Relaxed point defects in Ca5Ga6O14 (Cmc21)

Each is one defect in a periodic cell, named by the atoms that it adds and removes. Nearby atoms may have rearranged, and its site needn't be the most stable one. Unless it was free, the lattice is the bulk crystal's, which may come from another functional.

One interstitial As atom (AsCa20Ga24O56, charge -3), loosely relaxed in r2SCAN:
101
Lattice="0 -11.2692 0 11.4901 0 0 5.745 -5.6346 10.4729" pbc="T T T"
Ca 7.578 -10.154 0.019
Ca 5.763 -5.387 0.007
Ca 3.914 -10.24 0.061
Ca 1.811 -4.514 0.098
Ca 9.716 -4.422 0.059
Ca 11.405 -10.972 0.227
Ca 7.326 -2.079 0.448
Ca 4.183 -2.136 0.485
Ca 1.594 -7.743 0.551
Ca 9.832 -7.664 0.566
O 5.882 -11.444 1.136
O 11.435 -5.914 1.089
O 11.426 -8.969 1.417
O 5.769 -3.491 1.396
As 11.553 -2.564 1.354
O 8.348 -5.998 1.64
O 3.04 -11.715 1.659
O 8.955 -11.534 1.654
O 3.248 -8.873 1.727
O 5.699 -7.055 1.731
O 3.009 -6.047 1.654
O 8.188 -8.811 1.76
O 2.857 -3.209 1.823
O 8.605 -3.144 1.848
Ga 4.059 -7.388 2.487
Ga 7.324 -7.347 2.509
Ga 9.758 -1.785 2.536
Ga 1.784 -1.629 2.553
Ga 5.7 -11.299 2.937
O 12.318 -11.039 2.908
Ga 2.618 -10.264 2.897
Ga 8.749 -10.185 2.909
Ga 11.43 -5.572 2.88
Ga 2.989 -4.649 2.903
Ga 8.398 -4.622 2.886
Ga 5.687 -3.439 3.216
Ga 11.612 -9.126 3.262
O 11.34 -7.27 3.732
O 5.756 -12.963 3.832
O 12.925 -4.972 3.849
O 9.944 -4.923 3.847
O 4.257 -10.563 3.857
O 7.19 -10.574 3.855
O 10.037 -9.738 4.125
O 4.301 -4.274 4.124
O 7.066 -4.336 4.088
O 13.296 -9.103 4.215
O 7.496 -7.371 4.321
O 3.982 -7.216 4.292
O 13.51 -13.066 4.394
O 9.589 -12.942 4.364
Ca 11.542 -11.683 5.117
Ca 9.63 -6.881 5.134
Ca 13.204 -6.934 5.068
Ca 7.54 -12.45 5.243
Ca 3.992 -12.446 5.261
Ca 5.683 -5.942 5.306
Ca 3.914 -9.146 5.599
Ca 9.864 -3.628 5.726
Ca 13.22 -3.644 5.705
Ca 7.27 -9.26 5.755
O 5.769 -11.283 6.397
O 11.462 -5.551 6.357
O 11.532 -13.606 6.601
O 5.62 -7.948 6.627
O 8.467 -5.326 6.839
O 8.711 -10.987 6.87
O 14.18 -10.968 6.853
O 8.988 -8.189 6.926
O 13.824 -8.129 6.944
O 14.577 -5.313 6.864
O 8.225 -13.819 6.986
O 14.808 -13.788 7.015
O 11.458 -10.106 7.028
O 5.763 -4.348 7.092
Ga 9.807 -9.693 7.699
Ga 13.098 -9.667 7.71
Ga 7.42 -15.32 7.788
Ga 15.606 -15.287 7.795
Ga 8.545 -6.757 8.021
Ga 14.383 -6.74 8.015
Ga 8.665 -12.39 8.089
Ga 14.298 -12.358 8.082
Ga 5.753 -11.316 8.204
Ga 11.462 -5.637 8.16
Ga 11.495 -13.551 8.419
Ga 5.691 -7.895 8.462
O 5.812 -9.655 9.019
O 11.454 -15.271 9.109
O 7.195 -12.059 9.138
O 15.756 -11.973 9.13
O 7.102 -6.896 9.092
O 10.034 -6.428 9.063
O 12.917 -6.352 9.069
O 12.931 -12.713 9.233
O 10.092 -12.635 9.187
O 15.683 -7.115 9.215
O 9.631 -9.621 9.511
O 13.31 -9.619 9.521
O 7.624 -15.237 9.591
O 15.389 -15.237 9.597

One interstitial As atom (AsCa20Ga24O56, charge -1), loosely relaxed in r2SCAN:
101
Lattice="0 -11.2692 0 11.4901 0 0 5.745 -5.6346 10.4729" pbc="T T T"
Ca 7.571 -10.119 0.013
Ca 5.709 -5.323 0.057
Ca 1.708 -7.652 0.466
Ca 9.859 -7.657 0.491
Ca 4.031 -2.031 0.474
Ca 7.338 -2.003 0.533
O 5.684 -11.416 1.106
O 11.583 -5.782 1.074
O 11.569 -8.949 1.322
O 5.618 -3.349 1.347
O 8.098 -8.617 1.531
O 3.179 -5.884 1.548
O 2.679 -11.525 1.596
O 9.19 -2.919 1.583
O 8.6 -11.428 1.68
O 3.386 -8.719 1.683
O 8.609 -5.829 1.693
O 2.332 -3.101 1.668
O 11.469 -1.091 1.753
O 5.847 -6.776 1.964
Ga 1.587 -1.563 2.446
Ga 9.812 -12.578 2.506
Ga 4.168 -7.226 2.496
Ga 7.54 -7.112 2.66
Ga 2.836 -10.11 2.799
Ga 2.865 -4.516 2.756
Ga 8.811 -4.28 2.75
Ga 5.772 -11.265 2.906
Ga 8.591 -9.832 2.909
Ga 11.516 -5.721 2.879
Ga 11.486 -9.089 3.136
Ga 5.593 -3.393 3.161
O 10.238 -10.305 3.681
O 5.775 -12.915 3.802
O 4.289 -10.561 3.826
O 11.344 -7.358 3.805
O 12.992 -5.085 3.824
O 10.256 -4.776 3.812
O 7.141 -10.523 3.882
O 13.022 -9.7 4.009
O 8.389 -8.191 3.993
O 4.05 -4.002 4.041
O 9.661 -12.981 4.293
O 13.305 -12.933 4.254
O 3.792 -7.355 4.284
O 7.235 -6.045 4.432
As 7.306 -4.208 4.512
Ca 3.934 -12.47 5.137
Ca 7.619 -12.353 5.199
Ca 11.563 -11.572 5.226
Ca 13.149 -6.984 5.17
Ca 9.545 -6.649 5.159
Ca 5.13 -5.911 5.483
Ca 13.207 -3.646 5.636
Ca 4.072 -9.283 5.707
Ca 9.967 -3.503 5.732
Ca 7.367 -9.214 5.76
O 5.713 -11.147 6.357
O 11.597 -5.509 6.359
O 11.621 -13.502 6.62
O 5.684 -7.899 6.594
O 14.14 -10.961 6.822
O 8.796 -10.885 6.837
O 14.668 -5.341 6.829
O 14.805 -13.783 6.932
O 9.022 -8.071 6.926
O 8.278 -13.694 6.979
O 11.494 -9.917 6.986
O 13.975 -8.15 6.969
O 8.651 -5.206 6.993
O 5.793 -4.434 7.259
Ga 7.488 -15.2 7.747
Ga 9.853 -9.557 7.696
Ga 13.13 -9.633 7.746
Ga 15.604 -15.232 7.795
Ga 14.292 -12.364 8.028
Ga 8.733 -12.28 8.065
Ga 8.604 -6.69 8.082
Ga 14.448 -6.729 8.063
Ga 5.741 -11.262 8.157
Ga 11.518 -5.61 8.16
Ga 11.531 -13.488 8.437
Ga 5.764 -7.846 8.419
O 5.739 -9.592 9.044
O 11.493 -15.226 9.069
O 7.21 -11.975 9.058
O 15.777 -11.985 9.059
O 10.115 -6.404 9.098
O 12.974 -6.347 9.076
O 10.101 -12.605 9.22
O 12.947 -12.61 9.225
O 7.226 -7.04 9.22
O 15.84 -6.973 9.207
O 9.624 -9.554 9.499
O 7.666 -15.161 9.561
O 15.374 -15.174 9.576
O 13.311 -9.552 9.553
Ca 5.798 -16.51 10.415
Ca 9.708 -15.765 10.447
Ca 7.552 -10.096 10.395
Ca 15.407 -10.088 10.421

One interstitial As atom (AsCa20Ga24O56, charge +1), loosely relaxed in r2SCAN:
101
Lattice="0 -11.2692 0 11.4901 0 0 5.745 -5.6346 10.4729" pbc="T T T"
Ca 0.044 -10.954 0.019
Ca 5.728 -5.488 0.134
Ca 1.658 -7.698 0.48
Ca 9.911 -7.702 0.494
Ca 4.151 -1.928 0.694
Ca 7.333 -1.925 0.736
O 11.519 -5.745 1.108
O 5.753 -11.374 1.173
O 11.533 -9.025 1.399
O 5.74 -3.47 1.494
O 2.687 -11.566 1.618
O 8.807 -11.578 1.634
O 3.175 -5.917 1.565
O 8.398 -5.927 1.579
O 3.273 -8.76 1.722
O 8.282 -8.76 1.722
O 2.483 -3.147 1.691
O 9.03 -3.146 1.685
O 5.775 -7.061 1.806
O 11.503 -1.252 1.832
Ga 4.113 -7.295 2.509
Ga 7.437 -7.294 2.506
Ga 1.669 -1.657 2.472
Ga 9.849 -1.659 2.47
Ga 2.798 -10.169 2.834
Ga 8.725 -10.172 2.842
Ga 3.004 -4.544 2.816
Ga 8.541 -4.545 2.822
Ga 11.515 -5.644 2.919
Ga 5.759 -11.23 2.977
Ga 11.509 -9.036 3.22
Ga 5.763 -3.42 3.304
O 5.773 -12.913 3.842
O 11.498 -7.292 3.842
O 10.057 -4.903 3.809
O 12.987 -4.931 3.806
O 4.291 -10.53 3.855
O 7.22 -10.508 3.856
O 10.083 -9.903 4.014
O 12.953 -9.864 4.028
O 4.289 -4.222 4.075
O 7.236 -4.238 4.061
O 9.622 -13.007 4.271
O 13.386 -13.006 4.272
O 3.925 -7.323 4.311
O 7.617 -7.321 4.31
Ca 11.509 -11.741 5.052
Ca 3.948 -12.43 5.217
Ca 7.575 -12.408 5.22
Ca 9.685 -6.757 5.207
Ca 13.336 -6.785 5.205
Ca 5.762 -5.958 5.278
Ca 4.161 -9.218 5.723
Ca 7.378 -9.201 5.721
Ca 9.84 -3.598 5.698
Ca 13.169 -3.616 5.697
O 11.518 -5.479 6.339
O 5.759 -11.138 6.365
O 11.503 -13.583 6.58
O 5.771 -7.885 6.644
O 8.717 -10.98 6.845
O 14.298 -10.99 6.842
O 11.509 -10.384 6.845
O 8.202 -13.794 6.945
O 14.797 -13.805 6.95
O 9.06 -8.171 6.911
O 13.987 -8.179 6.926
O 8.455 -5.357 6.858
O 14.562 -5.357 6.858
O 5.764 -4.414 7.069
Ga 9.931 -9.721 7.473
Ga 13.091 -9.725 7.475
Ga 7.416 -15.297 7.73
Ga 15.602 -15.3 7.736
Ga 8.679 -12.392 8.058
Ga 14.322 -12.403 8.058
Ga 8.574 -6.77 8.054
Ga 14.471 -6.77 8.057
Ga 11.525 -5.561 8.139
Ga 5.75 -11.269 8.168
Ga 11.503 -13.488 8.392
Ga 5.776 -7.892 8.461
O 11.535 -15.218 9.083
O 7.211 -11.988 9.095
O 15.793 -12.008 9.096
O 5.732 -9.629 9.104
As 11.52 -8.317 9.094
O 10.048 -6.318 9.08
O 12.99 -6.339 9.089
O 10.048 -12.688 9.224
O 12.93 -12.637 9.21
O 15.82 -7.056 9.246
O 7.262 -7.136 9.266
O 9.955 -9.551 9.374
O 13.069 -9.553 9.382
O 7.61 -15.222 9.542
O 15.425 -15.206 9.548
Ca 9.696 -15.702 10.439
Ca 13.36 -15.722 10.447
Ca 7.569 -10.11 10.439
Ca 15.381 -10.133 10.429

One interstitial As atom (AsCa20Ga24O56, charge +3), loosely relaxed in r2SCAN:
101
Lattice="0 -11.2692 0 11.4901 0 0 5.745 -5.6346 10.4729" pbc="T T T"
Ca 1.655 -4.439 0.027
Ca 0.184 -10.988 0.058
Ca 9.974 -7.698 0.433
Ca 4.569 -5.324 0.409
Ca 1.666 -7.755 0.488
Ca 3.962 -1.955 0.461
Ca 7.219 -1.922 0.643
O 5.713 -11.395 1.123
O 11.414 -5.66 1.133
O 8.278 -5.905 1.255
O 5.587 -3.404 1.304
O 11.536 -9.03 1.418
O 2.51 -11.582 1.577
O 8.765 -11.577 1.646
O 8.272 -8.711 1.678
O 2.452 -3.165 1.728
O 8.881 -3.116 1.676
O 11.428 -1.545 1.659
O 3.258 -8.817 1.762
O 5.645 -7.006 1.825
O 2.946 -5.992 1.805
Ga 7.272 -7.406 2.519
Ga 1.561 -1.697 2.49
Ga 9.802 -1.658 2.477
Ga 4.016 -7.38 2.63
Ga 2.737 -10.25 2.845
Ga 8.714 -10.14 2.83
Ga 8.459 -4.529 2.753
Ga 5.766 -11.241 2.927
Ga 11.455 -5.635 2.941
Ga 2.831 -4.495 2.957
Ga 5.655 -3.399 3.141
Ga 11.506 -9.017 3.241
O 5.904 -12.942 3.745
O 4.261 -10.622 3.82
O 7.183 -10.438 3.818
O 9.911 -4.951 3.75
O 6.989 -4.491 3.776
O 11.475 -7.272 3.852
O 12.826 -4.857 3.927
O 10.073 -9.901 4.008
O 12.941 -9.839 4.073
O 4.182 -4.028 4.083
O 9.679 -13.001 4.285
O 13.289 -12.976 4.288
O 7.62 -7.328 4.264
O 3.879 -7.31 4.409
Ca 3.986 -12.579 5.076
Ca 7.623 -12.357 5.202
Ca 9.655 -6.747 5.207
Ca 11.511 -11.591 5.263
Ca 13.273 -6.777 5.27
Ca 5.724 -5.938 5.257
Ca 4.124 -9.275 5.696
Ca 7.402 -9.189 5.727
Ca 9.939 -3.58 5.707
Ca 13.164 -3.581 5.795
O 5.749 -11.215 6.319
O 11.529 -5.444 6.395
O 5.745 -7.878 6.548
O 11.563 -13.48 6.694
O 14.173 -11.04 6.742
O 8.505 -5.29 6.796
O 8.266 -13.769 6.919
O 14.887 -13.83 6.945
O 8.782 -10.953 6.857
O 9.067 -8.109 6.93
O 14.583 -5.389 6.927
O 13.933 -8.205 6.983
O 5.817 -4.415 7.042
O 11.452 -10.142 7.242
Ga 13.155 -9.732 7.583
Ga 7.461 -15.265 7.712
Ga 15.671 -15.34 7.745
Ga 9.772 -9.617 7.748
Ga 14.568 -12.355 7.948
Ga 8.724 -12.382 8.047
Ga 8.597 -6.676 8.027
Ga 5.881 -11.274 8.116
Ga 14.455 -6.809 8.113
Ga 11.544 -5.604 8.197
Ga 5.809 -7.817 8.348
Ga 11.542 -13.485 8.489
O 5.94 -9.578 8.912
O 11.646 -15.201 9.129
O 7.273 -12.009 9.129
O 15.89 -11.886 9.097
O 12.949 -6.443 9.12
O 10.063 -6.298 9.08
O 7.191 -6.92 9.166
O 13.195 -12.658 9.264
O 10.094 -12.649 9.263
O 15.767 -7.311 9.277
O 7.682 -15.18 9.523
O 13.657 -9.928 9.462
O 9.381 -9.467 9.522
O 15.508 -15.238 9.555
Ca 13.459 -15.805 10.439
As 12.868 -11.224 10.363
Ca 15.76 -9.737 10.415
Ca 9.756 -15.696 10.461

One interstitial As atom (AsCa20Ga24O56, charge -2, atomic moments summing to 0.6 μB), loosely relaxed in r2SCAN:
101
Lattice="0 -11.2692 0 11.4901 0 0 5.745 -5.6346 10.4729" pbc="T T T"
Ca 7.593 -10.156 0.011
Ca 5.745 -5.401 0.012
Ca 1.809 -4.535 0.042
Ca 9.674 -4.425 0.02
Ca 3.952 -10.232 0.062
Ca 11.457 -10.822 0.165
Ca 1.64 -7.725 0.534
Ca 4.135 -2.158 0.486
Ca 7.279 -2.092 0.455
Ca 9.823 -7.642 0.556
O 5.905 -11.438 1.139
O 11.428 -5.791 1.122
As 11.557 -2.468 1.272
O 11.451 -8.89 1.42
O 5.713 -3.496 1.406
O 8.997 -11.556 1.644
O 3.023 -6.03 1.644
O 8.359 -6.015 1.643
O 3.089 -11.704 1.668
O 3.268 -8.854 1.718
O 5.713 -7.058 1.737
O 8.214 -8.828 1.759
O 2.691 -3.207 1.793
O 8.611 -3.165 1.833
Ga 4.072 -7.368 2.492
Ga 7.335 -7.37 2.508
Ga 1.788 -1.532 2.544
Ga 9.717 -1.804 2.551
O 12.342 -11.014 2.834
Ga 5.711 -11.298 2.937
Ga 2.652 -10.224 2.894
Ga 8.767 -10.207 2.903
Ga 11.409 -5.655 2.93
Ga 2.954 -4.633 2.887
Ga 8.391 -4.642 2.885
Ga 5.677 -3.44 3.227
Ga 11.62 -9.131 3.262
O 5.752 -12.964 3.833
O 7.214 -10.595 3.85
O 11.317 -7.303 3.789
O 12.895 -4.969 3.842
O 9.949 -4.902 3.844
O 4.275 -10.549 3.859
O 10.071 -9.804 4.112
O 7.055 -4.347 4.081
O 4.256 -4.241 4.11
O 13.297 -9.114 4.219
O 7.506 -7.378 4.32
O 3.971 -7.209 4.295
O 13.457 -13.06 4.369
O 9.602 -12.978 4.367
Ca 11.529 -11.669 5.135
Ca 13.214 -6.938 5.097
Ca 7.535 -12.462 5.247
Ca 3.971 -12.441 5.245
Ca 9.605 -6.855 5.18
Ca 5.674 -5.946 5.301
Ca 3.923 -9.149 5.609
Ca 7.275 -9.268 5.744
Ca 13.214 -3.649 5.709
Ca 9.878 -3.637 5.751
O 5.759 -11.28 6.378
O 11.469 -5.547 6.363
O 11.535 -13.595 6.609
O 5.631 -7.937 6.619
O 14.168 -10.976 6.849
O 8.721 -10.999 6.862
O 8.974 -8.195 6.943
O 8.476 -5.343 6.87
O 14.583 -5.327 6.884
O 8.227 -13.829 6.989
O 14.809 -13.79 7.001
O 11.456 -10.097 7.022
O 13.848 -8.135 6.965
O 5.769 -4.373 7.103
Ga 9.806 -9.697 7.697
Ga 13.095 -9.67 7.712
Ga 7.425 -15.324 7.79
Ga 15.608 -15.283 7.785
Ga 14.405 -6.75 8.045
Ga 8.669 -12.396 8.084
Ga 14.289 -12.367 8.075
Ga 8.551 -6.771 8.057
Ga 5.74 -11.32 8.182
Ga 11.478 -5.65 8.165
Ga 11.496 -13.555 8.428
Ga 5.704 -7.902 8.443
O 5.799 -9.661 9.007
O 11.471 -15.28 9.105
O 7.182 -12.068 9.12
O 15.751 -11.972 9.122
O 7.115 -6.943 9.145
O 10.051 -6.442 9.08
O 12.933 -6.362 9.082
O 10.076 -12.664 9.204
O 12.934 -12.722 9.241
O 15.712 -7.14 9.252
O 9.621 -9.637 9.51
O 13.286 -9.624 9.526
O 7.613 -15.252 9.603
O 15.417 -15.22 9.594

One interstitial As atom (AsCa20Ga24O56, atomic moments summing to 0.8 μB), loosely relaxed in r2SCAN:
101
Lattice="0 -11.2692 0 11.4901 0 0 5.745 -5.6346 10.4729" pbc="T T T"
Ca 5.766 -5.336 0.023
Ca 1.7 -7.669 0.479
Ca 9.873 -7.66 0.468
Ca 4.057 -2.036 0.451
Ca 7.378 -1.982 0.475
O 5.699 -11.444 1.104
O 11.532 -5.751 1.098
O 11.556 -8.951 1.344
O 5.698 -3.35 1.289
O 8.123 -8.633 1.518
O 2.674 -11.541 1.587
O 3.117 -5.923 1.57
O 8.518 -5.823 1.641
O 9.168 -2.93 1.57
O 8.641 -11.421 1.677
O 3.381 -8.744 1.683
O 2.405 -3.113 1.695
O 11.483 -1.124 1.807
O 5.817 -6.78 1.961
Ga 9.807 -12.609 2.511
Ga 4.141 -7.245 2.493
Ga 1.62 -1.59 2.465
Ga 7.51 -7.148 2.593
Ga 8.741 -4.301 2.68
Ga 2.833 -10.135 2.797
Ga 2.889 -4.543 2.778
Ga 5.785 -11.275 2.901
Ga 8.601 -9.831 2.914
Ga 11.487 -5.68 2.902
Ga 5.652 -3.358 3.073
Ga 11.487 -9.076 3.157
O 10.224 -10.261 3.748
O 5.806 -12.943 3.818
O 4.296 -10.588 3.817
O 11.352 -7.331 3.813
O 12.964 -5.008 3.843
O 10.133 -4.797 3.818
O 7.147 -10.522 3.877
O 13.021 -9.719 4.01
O 8.32 -8.132 3.984
O 4.231 -4.157 3.971
O 9.607 -13.041 4.284
O 13.36 -12.962 4.272
O 3.761 -7.372 4.28
O 7.159 -5.953 4.455
As 7.33 -4.196 4.611
Ca 3.967 -12.457 5.172
Ca 7.641 -12.318 5.235
Ca 11.635 -11.534 5.239
Ca 13.145 -6.951 5.176
Ca 9.565 -6.676 5.183
Ca 5.07 -5.956 5.506
Ca 4.052 -9.291 5.693
Ca 13.189 -3.62 5.689
Ca 7.349 -9.211 5.767
Ca 10 -3.496 5.774
O 11.572 -5.472 6.346
O 5.716 -11.143 6.357
O 11.627 -13.466 6.63
O 5.663 -7.909 6.599
O 14.112 -10.965 6.8
O 14.661 -5.329 6.83
O 14.804 -13.776 6.939
O 8.778 -10.879 6.858
O 9 -8.071 6.932
O 13.971 -8.138 6.949
O 8.301 -13.694 6.996
O 11.483 -9.892 6.981
O 8.623 -5.204 6.969
O 5.797 -4.359 7.157
Ga 9.842 -9.552 7.704
Ga 13.124 -9.618 7.728
Ga 7.479 -15.188 7.758
Ga 15.62 -15.222 7.788
Ga 14.289 -12.35 8.026
Ga 8.74 -12.274 8.088
Ga 8.583 -6.68 8.079
Ga 14.45 -6.73 8.055
Ga 11.509 -5.601 8.149
Ga 5.756 -11.261 8.158
Ga 11.535 -13.479 8.45
Ga 5.759 -7.852 8.425
O 15.778 -11.973 9.047
O 5.773 -9.594 9.047
O 12.968 -6.334 9.048
O 11.493 -15.222 9.064
O 7.208 -11.989 9.075
O 10.103 -6.393 9.079
O 10.112 -12.596 9.236
O 12.961 -12.619 9.238
O 7.205 -7.014 9.217
O 15.821 -6.999 9.217
O 9.632 -9.558 9.509
O 13.334 -9.549 9.527
O 7.646 -15.178 9.566
O 15.41 -15.19 9.569
Ca 9.708 -15.772 10.445
Ca 7.566 -10.112 10.421
Ca 15.427 -10.075 10.388
Ca 5.8 -16.534 10.464
Ca 13.336 -15.755 10.465

One interstitial As atom (AsCa20Ga24O56, charge +2, atomic moments summing to 0.6 μB), loosely relaxed in r2SCAN:
101
Lattice="0 -11.2692 0 11.4901 0 0 5.745 -5.6346 10.4729" pbc="T T T"
Ca 0.026 -10.951 0.036
Ca 5.743 -5.537 0.145
Ca 1.638 -7.708 0.496
Ca 9.91 -7.71 0.507
Ca 4.114 -1.861 0.722
Ca 7.386 -1.86 0.745
O 11.508 -5.713 1.123
O 5.758 -11.362 1.156
O 11.52 -9.029 1.428
O 5.749 -3.399 1.383
O 2.685 -11.558 1.638
O 8.83 -11.564 1.643
O 3.166 -5.913 1.558
O 8.384 -5.921 1.566
O 3.258 -8.753 1.733
O 8.281 -8.755 1.733
O 2.488 -3.137 1.683
O 9.029 -3.138 1.68
O 5.769 -7.074 1.819
O 11.507 -1.255 1.837
Ga 4.1 -7.288 2.515
Ga 7.438 -7.289 2.513
Ga 1.666 -1.656 2.484
Ga 9.858 -1.661 2.481
Ga 2.988 -4.542 2.811
Ga 8.544 -4.544 2.814
Ga 2.791 -10.159 2.852
Ga 8.731 -10.163 2.855
Ga 11.508 -5.639 2.939
Ga 5.76 -11.204 2.963
Ga 5.759 -3.404 3.214
Ga 11.508 -9.032 3.252
O 5.77 -12.908 3.782
O 10.043 -4.906 3.819
O 12.982 -4.918 3.815
O 4.297 -10.518 3.856
O 7.222 -10.51 3.855
O 11.505 -7.283 3.855
O 10.071 -9.885 4.048
O 4.312 -4.214 4.019
O 7.205 -4.229 4.007
O 12.95 -9.87 4.053
O 9.631 -13.011 4.279
O 13.383 -13.006 4.282
O 3.921 -7.311 4.318
O 7.617 -7.313 4.317
Ca 11.508 -11.737 5.052
Ca 3.966 -12.444 5.194
Ca 7.563 -12.436 5.196
Ca 9.684 -6.763 5.215
Ca 13.338 -6.773 5.215
Ca 5.769 -5.949 5.259
Ca 4.178 -9.202 5.711
Ca 7.366 -9.197 5.709
Ca 9.85 -3.603 5.71
Ca 13.168 -3.607 5.705
O 5.767 -11.155 6.354
O 11.513 -5.496 6.372
O 11.507 -13.565 6.579
O 5.774 -7.881 6.647
O 8.701 -11.031 6.83
O 14.334 -11.029 6.832
O 11.518 -10.245 6.799
O 8.184 -13.82 6.938
O 14.826 -13.822 6.939
O 9.07 -8.184 6.933
O 13.97 -8.184 6.942
O 8.476 -5.367 6.877
O 14.536 -5.362 6.878
O 5.764 -4.471 7.093
Ga 9.877 -9.776 7.414
Ga 13.158 -9.777 7.42
Ga 7.412 -15.322 7.74
Ga 15.606 -15.321 7.742
Ga 8.658 -12.439 8.064
Ga 14.355 -12.442 8.064
Ga 8.575 -6.774 8.074
Ga 14.46 -6.769 8.076
Ga 5.757 -11.281 8.156
Ga 11.521 -5.543 8.173
Ga 11.508 -13.477 8.387
Ga 5.774 -7.893 8.463
As 11.515 -8.398 9.042
O 11.526 -15.198 9.097
O 7.211 -11.994 9.105
O 15.804 -12.011 9.107
O 5.741 -9.639 9.09
O 12.974 -6.351 9.12
O 10.059 -6.34 9.114
O 10.061 -12.656 9.208
O 12.938 -12.621 9.195
O 10.063 -9.545 9.324
O 12.969 -9.541 9.332
O 7.264 -7.151 9.28
O 15.802 -7.089 9.264
O 7.61 -15.214 9.55
O 15.415 -15.202 9.552
Ca 9.688 -15.679 10.449
Ca 13.353 -15.692 10.455
Ca 7.524 -10.128 10.471
Ca 15.449 -10.146 10.464
